Relaxed crystal structures

Sr4CoTaO8 (Cmmm), relaxed in r2SCAN:
{"group": "Cmmm", "cell": {"a": 5.453, "b": 12.669, "c": 5.436}, "sites": [["Sr", "4i", 0, 0.3514, 0], ["Sr", "4j", 0, 0.1443, 0.5], ["Co", "2a", 0, 0, 0], ["Ta", "2c", 0.5, 0, 0.5], ["O", "4i", 0, 0.1575, 0], ["O", "4j", 0, 0.3403, 0.5], ["O", "8o", 0.2464, 0, 0.2465]]}

Sr2CoTaO6 (Fm-3m), relaxed in r2SCAN:
{"group": "Fm-3m", "cell": {"a": 7.765}, "sites": [["Sr", "8c", 0.25, 0.25, 0.25], ["Co", "4a", 0, 0, 0], ["Ta", "4b", 0.5, 0.5, 0.5], ["O", "24e", 0.2461, 0, 0]]}

Ta2O5 (Cmmm), relaxed in r2SCAN:
{"group": "Cmmm", "cell": {"a": 13.034, "b": 3.838, "c": 3.858}, "sites": [["Ta", "4g", 0.1457, 0, 0], ["O", "2a", 0, 0, 0], ["O", "4g", 0.3149, 0, 0], ["O", "4h", 0.1493, 0, 0.5]]}

Ta2O5 (C2/c), relaxed in r2SCAN:
{"group": "C2/c", "cell": {"a": 5.45, "b": 5.451, "c": 13.29, "beta": 101.77}, "sites": [["Ta", "8f", 0.08, 0.6178, 0.396], ["O", "4e", 0, 0.6221, 0.25], ["O", "8f", 0.1559, 0.6258, 0.5641], ["O", "8f", 0.3271, 0.3734, 0.3975]]}

SrTa2O6 (Pbam), relaxed in r2SCAN:
{"group": "Pbam", "cell": {"a": 10.663, "b": 5.814, "c": 3.877}, "sites": [["Sr", "2d", 0, 0.5, 0.5], ["Ta", "4g", 0.1462, 0.0515, 0], ["O", "4g", -0.036, 0.2112, 0], ["O", "4g", 0.1995, 0.3918, 0], ["O", "4h", 0.1407, 0.0938, 0.5]]}

Ta2O5 (I-4m2), relaxed in r2SCAN:
{"group": "I-4m2", "cell": {"a": 3.837, "c": 26.426}, "sites": [["Ta", "2a", 0, 0, 0], ["Ta", "2c", 0, 0.5, 0.25], ["Ta", "4e", 0, 0, 0.1461], ["O", "4f", 0, 0.5, 0.0082], ["O", "4e", 0, 0, 0.0789], ["O", "4e", 0, 0, 0.2369], ["O", "4f", 0, 0.5, 0.1726], ["O", "4f", 0, 0.5, 0.8432]]}
